Relaxed surfaces of NiIr2Sn6 (Immm)

Miller indices refer to the conventional cell with roughly a = 4.4 Å, b = 13.3 Å, c = 6.3 Å. A slab's termination, or an adsorbate's site, needn't be the most stable one. Unless it was free, the lattice is the bulk crystal's, which may come from another functional.

A (101) slab (6 Ir, 3 Ni and 18 Sn atoms), relaxed in RPBE:
27
Lattice="7.8789 0 0 -3.9394 6.8215 0 0 0 23.6575" pbc="T T F"
Sn 0.001 0 7.168
Sn 3.925 2.285 7.171
Sn -0.014 4.536 7.171
Ni 5.237 0 8.162
Ir 1.306 2.271 8.154
Ir 5.245 4.551 8.154
Sn 2.661 0 9.038
Sn 6.532 2.232 9.005
Sn 2.592 4.589 9.005
Sn 5.204 0 10.882
Sn 1.308 2.259 10.878
Sn -2.631 4.563 10.878
Ni 2.608 0 11.829
Ir 6.547 2.271 11.829
Ir 2.608 4.55 11.829
Sn 0.011 0 12.776
Sn 3.907 2.259 12.78
Sn -0.033 4.563 12.78
Sn 2.554 0 14.62
Sn 6.562 2.232 14.653
Sn 2.623 4.589 14.653
Ni 7.857 0 15.496
Ir 3.909 2.271 15.504
Ir -0.03 4.551 15.504
Sn 5.214 0 16.49
Sn 1.29 2.285 16.487
Sn 5.229 4.536 16.487

A (101) slab with H added as an adsorbate (1 H, 6 Ir, 3 Ni and 18 Sn atoms), relaxed in RPBE with the first 15 atoms held:
28
Lattice="-3.9394 6.8215 0 -3.9394 -6.8215 0 0 0 23.6575" pbc="T T F"
Sn -3.953 -2.285 5.921
Sn 0.001 0 5.918
Sn -3.953 2.285 5.921
Ir -2.634 -4.551 6.904
Ni -2.642 0 6.912
Ir -2.634 4.551 6.904
Sn -1.347 -2.232 7.755
Sn -5.218 0 7.788
Sn -1.347 2.232 7.755
Sn -6.571 -2.259 9.628
Sn -2.675 0 9.632
Sn -6.571 2.259 9.628
Ir -1.332 -2.271 10.579
Ni -5.271 0 10.579
Ir -1.332 2.271 10.579
Sn -3.974 -2.256 11.502
Sn -7.871 0.003 11.505
Sn -3.977 2.255 11.484
Sn -5.302 0.043 13.337
Sn -1.365 2.252 13.39
Sn -5.248 4.55 13.391
Ir -3.972 -2.266 14.257
Ni -0.037 0.006 14.261
Ir -3.981 2.273 14.463
Sn -2.728 -4.557 15.22
Sn -6.57 -2.194 15.219
Sn -2.626 -0.044 15.2
H -3.901 2.453 16.067

A (101) slab with H added as an adsorbate (1 H, 6 Ir, 3 Ni and 18 Sn atoms), relaxed in RPBE with the first 15 atoms held:
28
Lattice="-3.9394 6.8215 0 -3.9394 -6.8215 0 0 0 23.6575" pbc="T T F"
Sn -3.953 -2.285 5.921
Sn 0.001 0 5.918
Sn -3.953 2.285 5.921
Ir -2.634 -4.551 6.904
Ni -2.642 0 6.912
Ir -2.634 4.551 6.904
Sn -1.347 -2.232 7.755
Sn -5.218 0 7.788
Sn -1.347 2.232 7.755
Sn -6.571 -2.259 9.628
Sn -2.675 0 9.632
Sn -6.571 2.259 9.628
Ir -1.332 -2.271 10.579
Ni -5.271 0 10.579
Ir -1.332 2.271 10.579
Sn -3.972 -2.268 11.506
Sn -7.873 0 11.489
Sn -3.972 2.268 11.506
Sn -5.343 0 13.309
Sn -1.309 -2.215 13.399
Sn -1.309 2.215 13.399
Ir -3.945 -2.267 14.27
Ni -7.867 0 14.348
Ir -3.945 2.267 14.27
Sn -2.613 -4.518 15.183
Sn -2.613 4.518 15.183
Sn -2.836 0 15.326
H -0.801 0 15.691

A (101) slab with O added as an adsorbate (6 Ir, 3 Ni, 1 O and 18 Sn atoms), relaxed in RPBE with the first 15 atoms held:
28
Lattice="-3.9394 6.8215 0 -3.9394 -6.8215 0 0 0 23.6575" pbc="T T F"
Sn -3.953 -2.285 5.921
Sn 0.001 0 5.918
Sn -3.953 2.285 5.921
Ir -2.634 -4.551 6.904
Ni -2.642 0 6.912
Ir -2.634 4.551 6.904
Sn -1.347 -2.232 7.755
Sn -5.218 0 7.788
Sn -1.347 2.232 7.755
Sn -6.571 -2.259 9.628
Sn -2.675 0 9.632
Sn -6.571 2.259 9.628
Ir -1.332 -2.271 10.579
Ni -5.271 0 10.579
Ir -1.332 2.271 10.579
Sn -3.981 -2.251 11.521
Sn -7.856 0 11.542
Sn -3.981 2.251 11.521
Sn -5.363 0 13.326
Sn -1.327 -2.264 13.39
Sn -1.327 2.264 13.39
Ir -3.956 -2.265 14.288
Ni -7.834 0.001 14.327
Ir -3.955 2.265 14.289
Sn -2.576 -4.422 15.325
Sn -2.576 4.422 15.327
Sn -2.976 -0.001 15.485
O -0.958 -0.006 15.848

A (101) slab with O added as an adsorbate (6 Ir, 3 Ni, 1 O and 18 Sn atoms), relaxed in RPBE with the first 15 atoms held:
28
Lattice="-3.9394 6.8215 0 -3.9394 -6.8215 0 0 0 23.6575" pbc="T T F"
Sn -3.953 -2.285 5.921
Sn 0.001 0 5.918
Sn -3.953 2.285 5.921
Ir -2.634 -4.551 6.904
Ni -2.642 0 6.912
Ir -2.634 4.551 6.904
Sn -1.347 -2.232 7.755
Sn -5.218 0 7.788
Sn -1.347 2.232 7.755
Sn -6.571 -2.259 9.628
Sn -2.675 0 9.632
Sn -6.571 2.259 9.628
Ir -1.332 -2.271 10.579
Ni -5.271 0 10.579
Ir -1.332 2.271 10.579
Sn -3.978 -2.217 11.494
Sn -3.99 2.234 11.491
Sn -3.947 6.803 11.496
Sn -5.257 4.529 13.327
Sn -5.38 0.045 13.365
Sn -1.386 2.38 13.446
Ir -3.98 -2.172 14.238
Ni -4.037 6.596 14.232
Ir -3.992 2.211 14.284
O -4.042 -5.341 15.006
Sn -2.763 0.001 15.289
Sn -2.693 4.529 15.276
Sn -2.461 -4.05 15.604

A (101) slab (6 Ir, 3 Ni and 18 Sn atoms), relaxed in RPBE with the first 15 atoms held:
27
Lattice="-3.9394 6.8215 0 -3.9394 -6.8215 0 0 0 23.6575" pbc="T T F"
Sn -3.953 -2.285 5.921
Sn 0.001 0 5.918
Sn -3.953 2.285 5.921
Ir -2.634 -4.551 6.904
Ni -2.642 0 6.912
Ir -2.634 4.551 6.904
Sn -1.347 -2.232 7.755
Sn -5.218 0 7.788
Sn -1.347 2.232 7.755
Sn -6.571 -2.259 9.628
Sn -2.675 0 9.632
Sn -6.571 2.259 9.628
Ir -1.332 -2.271 10.579
Ni -5.271 0 10.579
Ir -1.332 2.271 10.579
Sn -3.975 -2.257 11.505
Sn -7.862 0 11.495
Sn -3.974 2.256 11.505
Sn -1.314 -2.234 13.404
Sn -5.323 0 13.37
Sn -1.314 2.233 13.403
Ir -3.969 -2.265 14.249
Ni -0.013 0.001 14.238
Ir -3.968 2.265 14.25
Sn -2.648 -4.533 15.219
Sn -2.654 -0.001 15.224
Sn -2.648 4.533 15.221

A (031) slab (6 Ir, 3 Ni and 18 Sn atoms), relaxed in RPBE:
27
Lattice="4.557 0 0 2.2785 11.8102 0 0 0 23.653" pbc="T T F"
Sn 0.003 0.008 7.152
Sn 2.277 3.96 7.186
Sn 4.558 7.851 7.187
Ir 2.275 9.193 8.139
Ni 2.274 1.325 8.177
Ir 4.553 5.224 8.166
Sn 4.553 2.564 9.002
Sn 4.554 10.555 8.981
Sn 2.276 6.559 9.055
Sn 2.279 1.324 10.884
Sn 4.559 5.264 10.901
Sn 2.279 9.167 10.866
Ni 2.278 6.563 11.826
Ir 4.556 10.486 11.797
Ir 4.557 2.641 11.856
Sn 2.277 3.96 12.787
Sn 4.555 7.863 12.752
Sn 2.278 11.803 12.769
Sn 2.281 6.568 14.597
Sn 4.56 2.572 14.672
Sn 4.561 10.563 14.651
Ir 2.282 3.934 15.514
Ir 4.561 7.902 15.487
Ni 2.283 11.802 15.476
Sn 2.275 1.309 16.501
Sn 4.556 5.276 16.466
Sn 2.28 9.167 16.467

A (031) slab with H added as an adsorbate (1 H, 12 Ir, 6 Ni and 36 Sn atoms), relaxed in RPBE with the first 30 atoms held:
55
Lattice="9.114 0 0 2.2785 11.8102 0 0 0 23.653" pbc="T T F"
Sn 0.003 0.008 5.902
Sn 4.56 0.008 5.902
Sn 2.277 3.96 5.936
Sn 6.834 3.96 5.936
Sn 4.558 7.851 5.937
Sn 9.115 7.851 5.937
Ni 2.274 1.325 6.927
Ni 6.831 1.325 6.927
Ir 4.553 5.224 6.916
Ir 9.11 5.224 6.916
Ir 2.275 9.193 6.889
Ir 6.832 9.193 6.889
Sn 4.554 10.555 7.731
Sn 9.111 10.555 7.731
Sn 4.553 2.564 7.752
Sn 9.11 2.564 7.752
Sn 2.276 6.559 7.805
Sn 6.833 6.559 7.805
Sn 2.279 1.324 9.634
Sn 6.836 1.324 9.634
Sn 2.279 9.167 9.616
Sn 6.836 9.167 9.616
Sn 4.559 5.264 9.651
Sn 9.116 5.264 9.651
Ir 4.556 10.486 10.547
Ir 9.113 10.486 10.547
Ir 4.557 2.641 10.606
Ir 9.114 2.641 10.606
Ni 2.278 6.563 10.576
Ni 6.835 6.563 10.576
Sn 2.277 3.972 11.543
Sn 6.836 3.975 11.538
Sn 4.557 7.863 11.502
Sn 9.115 7.864 11.502
Sn 2.287 11.809 11.519
Sn 6.825 11.807 11.519
Sn 4.563 2.562 13.403
Sn 9.109 2.566 13.411
Sn 2.312 6.589 13.365
Sn 6.804 6.593 13.363
Sn 4.558 10.53 13.416
Sn 9.115 10.582 13.358
Ir 9.115 7.918 14.237
Ni 2.277 11.806 14.235
Ni 6.835 11.808 14.237
Ir 2.277 3.936 14.274
Ir 6.836 3.945 14.268
Ir 4.558 7.895 14.455
Sn 2.273 1.327 15.234
Sn 6.838 1.32 15.248
Sn 4.557 5.219 15.23
Sn 9.112 5.29 15.161
Sn 2.219 9.241 15.224
Sn 6.893 9.237 15.226
H 4.538 7.935 16.07

A (031) slab with H added as an adsorbate (1 H, 12 Ir, 6 Ni and 36 Sn atoms), relaxed in RPBE with the first 30 atoms held:
55
Lattice="9.114 0 0 2.2785 11.8102 0 0 0 23.653" pbc="T T F"
Sn 0.003 0.008 5.902
Sn 4.56 0.008 5.902
Sn 2.277 3.96 5.936
Sn 6.834 3.96 5.936
Sn 4.558 7.851 5.937
Sn 9.115 7.851 5.937
Ni 2.274 1.325 6.927
Ni 6.831 1.325 6.927
Ir 4.553 5.224 6.916
Ir 9.11 5.224 6.916
Ir 2.275 9.193 6.889
Ir 6.832 9.193 6.889
Sn 4.554 10.555 7.731
Sn 9.111 10.555 7.731
Sn 4.553 2.564 7.752
Sn 9.11 2.564 7.752
Sn 2.276 6.559 7.805
Sn 6.833 6.559 7.805
Sn 2.279 1.324 9.634
Sn 6.836 1.324 9.634
Sn 2.279 9.167 9.616
Sn 6.836 9.167 9.616
Sn 4.559 5.264 9.651
Sn 9.116 5.264 9.651
Ir 4.556 10.486 10.547
Ir 9.113 10.486 10.547
Ir 4.557 2.641 10.606
Ir 9.114 2.641 10.606
Ni 2.278 6.563 10.576
Ni 6.835 6.563 10.576
Sn 9.112 0.002 11.538
Sn 2.271 3.956 11.531
Sn 6.841 3.965 11.54
Sn 4.563 7.873 11.503
Sn 9.108 7.873 11.506
Sn 6.836 11.808 11.533
Sn 2.284 6.548 13.298
Sn 6.831 6.57 13.342
Sn 4.558 2.6 13.4
Sn 9.114 2.562 13.433
Sn 4.542 10.567 13.399
Sn 9.131 10.564 13.399
Ni 4.555 0.011 14.248
Ni 9.113 0.008 14.333
Ir 2.278 3.945 14.266
Ir 6.835 3.941 14.273
Ir 4.55 7.927 14.253
Ir 9.12 7.92 14.254
Sn 2.323 1.342 15.249
Sn 6.786 1.341 15.246
Sn 4.557 5.301 15.21
Sn 9.109 5.301 15.193
Sn 6.834 9.192 15.178
Sn 2.278 9.042 15.299
H 2.283 11.066 15.719

A (031) slab with O added as an adsorbate (12 Ir, 6 Ni, 1 O and 36 Sn atoms), relaxed in RPBE with the first 30 atoms held:
55
Lattice="9.114 0 0 2.2785 11.8102 0 0 0 23.653" pbc="T T F"
Sn 0.003 0.008 5.902
Sn 4.56 0.008 5.902
Sn 2.277 3.96 5.936
Sn 6.834 3.96 5.936
Sn 4.558 7.851 5.937
Sn 9.115 7.851 5.937
Ni 2.274 1.325 6.927
Ni 6.831 1.325 6.927
Ir 4.553 5.224 6.916
Ir 9.11 5.224 6.916
Ir 2.275 9.193 6.889
Ir 6.832 9.193 6.889
Sn 4.554 10.555 7.731
Sn 9.111 10.555 7.731
Sn 4.553 2.564 7.752
Sn 9.11 2.564 7.752
Sn 2.276 6.559 7.805
Sn 6.833 6.559 7.805
Sn 2.279 1.324 9.634
Sn 6.836 1.324 9.634
Sn 2.279 9.167 9.616
Sn 6.836 9.167 9.616
Sn 4.559 5.264 9.651
Sn 9.116 5.264 9.651
Ir 4.556 10.486 10.547
Ir 9.113 10.486 10.547
Ir 4.557 2.641 10.606
Ir 9.114 2.641 10.606
Ni 2.278 6.563 10.576
Ni 6.835 6.563 10.576
Sn 2.266 3.947 11.536
Sn 6.848 3.965 11.546
Sn 4.567 7.868 11.511
Sn 9.103 7.87 11.514
Sn 6.837 11.804 11.537
Sn 9.112 0.013 11.584
Sn 2.281 6.531 13.28
Sn 9.111 2.55 13.436
Sn 4.562 2.602 13.38
Sn 6.836 6.577 13.354
Sn 4.576 10.54 13.424
Sn 9.103 10.543 13.424
Ni 4.56 0.007 14.248
Ir 2.275 3.935 14.269
Ir 6.841 3.945 14.272
Ir 4.546 7.896 14.267
Ir 9.126 7.899 14.27
Ni 9.113 0.063 14.355
Sn 4.551 5.275 15.216
Sn 9.114 5.285 15.215
Sn 2.396 1.362 15.28
Sn 6.711 1.365 15.286
Sn 6.835 9.171 15.259
Sn 2.28 8.874 15.46
O 2.282 10.852 15.906

A (031) slab with O added as an adsorbate (12 Ir, 6 Ni, 1 O and 36 Sn atoms), relaxed in RPBE with the first 30 atoms held:
55
Lattice="9.114 0 0 2.2785 11.8102 0 0 0 23.653" pbc="T T F"
Sn 0.003 0.008 5.902
Sn 4.56 0.008 5.902
Sn 2.277 3.96 5.936
Sn 6.834 3.96 5.936
Sn 4.558 7.851 5.937
Sn 9.115 7.851 5.937
Ni 2.274 1.325 6.927
Ni 6.831 1.325 6.927
Ir 4.553 5.224 6.916
Ir 9.11 5.224 6.916
Ir 2.275 9.193 6.889
Ir 6.832 9.193 6.889
Sn 4.554 10.555 7.731
Sn 9.111 10.555 7.731
Sn 4.553 2.564 7.752
Sn 9.11 2.564 7.752
Sn 2.276 6.559 7.805
Sn 6.833 6.559 7.805
Sn 2.279 1.324 9.634
Sn 6.836 1.324 9.634
Sn 2.279 9.167 9.616
Sn 6.836 9.167 9.616
Sn 4.559 5.264 9.651
Sn 9.116 5.264 9.651
Ir 4.556 10.486 10.547
Ir 9.113 10.486 10.547
Ir 4.557 2.641 10.606
Ir 9.114 2.641 10.606
Ni 2.278 6.563 10.576
Ni 6.835 6.563 10.576
Sn 4.566 0.014 11.544
Sn 6.837 3.949 11.53
Sn 2.283 3.963 11.529
Sn 4.54 7.864 11.496
Sn 9.107 7.888 11.51
Sn 2.278 11.803 11.536
Sn 6.822 6.549 13.244
Sn 2.214 6.564 13.318
Sn 4.572 2.615 13.399
Sn 9.113 2.6 13.387
Sn 9.158 10.554 13.455
Sn 4.526 10.452 13.558
Ni 0.072 0.025 14.245
Ni 4.653 0.201 14.249
Ir 4.496 7.766 14.24
Ir 2.267 3.982 14.271
Ir 6.844 3.975 14.268
Ir 9.072 7.906 14.266
O 6.126 10.566 15.131
Sn 6.9 1.389 15.244
Sn 4.562 5.215 15.234
Sn 9.092 5.284 15.212
Sn 2.196 1.428 15.255
Sn 2.255 9.101 15.293
Sn 6.759 8.611 15.563

A (031) slab (12 Ir, 6 Ni and 36 Sn atoms), relaxed in RPBE with the first 30 atoms held:
54
Lattice="9.114 0 0 2.2785 11.8102 0 0 0 23.653" pbc="T T F"
Sn 0.003 0.008 5.902
Sn 4.56 0.008 5.902
Sn 2.277 3.96 5.936
Sn 6.834 3.96 5.936
Sn 4.558 7.851 5.937
Sn 9.115 7.851 5.937
Ni 2.274 1.325 6.927
Ni 6.831 1.325 6.927
Ir 4.553 5.224 6.916
Ir 9.11 5.224 6.916
Ir 2.275 9.193 6.889
Ir 6.832 9.193 6.889
Sn 4.554 10.555 7.731
Sn 9.111 10.555 7.731
Sn 4.553 2.564 7.752
Sn 9.11 2.564 7.752
Sn 2.276 6.559 7.805
Sn 6.833 6.559 7.805
Sn 2.279 1.324 9.634
Sn 6.836 1.324 9.634
Sn 2.279 9.167 9.616
Sn 6.836 9.167 9.616
Sn 4.559 5.264 9.651
Sn 9.116 5.264 9.651
Ir 4.556 10.486 10.547
Ir 9.113 10.486 10.547
Ir 4.557 2.641 10.606
Ir 9.114 2.641 10.606
Ni 2.278 6.563 10.576
Ni 6.835 6.563 10.576
Sn -0.001 0.001 11.527
Sn 4.557 0.001 11.527
Sn 2.277 3.964 11.544
Sn 6.835 3.964 11.544
Sn 4.557 7.867 11.508
Sn 9.113 7.867 11.508
Sn 4.559 2.579 13.427
Sn 9.116 2.577 13.428
Sn 2.28 6.567 13.351
Sn 6.838 6.567 13.352
Sn 4.561 10.564 13.403
Sn 9.118 10.564 13.403
Ni 0.001 0.001 14.232
Ni 4.557 0.003 14.23
Ir 4.559 7.908 14.242
Ir 9.115 7.908 14.242
Ir 2.279 3.938 14.266
Ir 6.836 3.937 14.265
Sn 4.554 5.292 15.222
Sn 9.11 5.292 15.222
Sn 2.277 9.184 15.215
Sn 6.834 9.185 15.214
Sn 2.275 1.318 15.254
Sn 6.83 1.318 15.254
